Relaxed point defects in Zr5NbC6 (C2/m)

Each is one defect in a periodic cell, named by the atoms that it adds and removes. Nearby atoms may have rearranged, and its site needn't be the most stable one. Unless it was free, the lattice is the bulk crystal's, which may come from another functional.

One interstitial C atom (C37Nb6Zr30), relaxed in r2SCAN with the lattice free:
73
Lattice="0 9.9002 0 8.6465 -4.9501 -0.0479 9.6734 0 -10.8871" pbc="T T T"
Zr 15.425 -3.262 -10.872
Zr 12.528 1.65 -10.899
Zr 15.425 3.259 -10.872
Zr 12.528 8.247 -10.899
Zr 12.304 4.949 -10.751
C 16.367 -1.635 -9.559
C 16.367 1.631 -9.559
C 16.329 4.949 -9.584
C 13.44 -0.002 -9.536
C 10.621 1.607 -9.517
C 13.485 3.32 -9.507
C 10.47 4.949 -9.457
C 13.485 6.577 -9.507
C 10.621 8.291 -9.517
Zr 14.435 -1.648 -8.211
Nb 11.559 -0.002 -8.204
Zr 8.679 1.641 -8.178
Zr 14.435 1.645 -8.211
Zr 11.542 3.281 -8.168
Nb 8.671 4.949 -8.181
Nb 14.413 4.949 -8.178
Zr 11.542 6.616 -8.168
Zr 8.679 8.256 -8.178
C 12.494 -1.615 -6.868
C 9.672 -0.002 -6.855
C 12.494 1.611 -6.868
C 9.618 3.316 -6.862
C 12.573 4.949 -6.876
C 9.618 6.581 -6.862
C 6.733 1.611 -6.847
C 6.781 4.949 -6.839
C 6.733 8.286 -6.847
Zr 13.482 -3.296 -5.494
Zr 10.591 -1.649 -5.493
Zr 7.71 -0.002 -5.469
Zr 13.489 -0.002 -5.51
Zr 10.591 1.645 -5.493
Zr 7.729 3.283 -5.507
Zr 13.482 3.293 -5.494
Zr 10.614 4.949 -5.496
Zr 7.729 6.614 -5.507
C 8.731 4.949 -4.18
C 11.58 -3.322 -4.11
C 8.691 -1.605 -4.1
C 5.744 -0.002 -4.084
C 11.517 -0.002 -4.095
C 8.691 1.602 -4.1
C 5.834 3.317 -4.117
C 11.58 3.319 -4.11
C 5.834 6.58 -4.117
Nb 6.99 4.949 -2.942
Zr 9.646 -3.289 -2.777
Zr 6.739 -1.655 -2.766
Nb 9.588 -0.002 -2.772
Zr 6.739 1.652 -2.766
Zr 3.812 3.262 -2.764
Zr 9.646 3.286 -2.777
Zr 3.812 6.635 -2.764
Nb 3.854 -0.002 -2.728
C 5.356 4.949 -1.781
C 7.706 -3.324 -1.453
C 7.705 3.321 -1.453
C 4.778 -1.633 -1.414
C 1.978 -0.002 -1.401
C 7.704 -0.002 -1.424
C 4.778 1.629 -1.414
C 1.867 3.323 -1.385
C 1.867 6.574 -1.385
C 4.335 4.949 -1.049
Zr 8.593 -1.673 -0.062
Zr 8.593 1.67 -0.062
Zr 8.636 4.949 -0.07
Zr 5.742 -0.002 -0.043
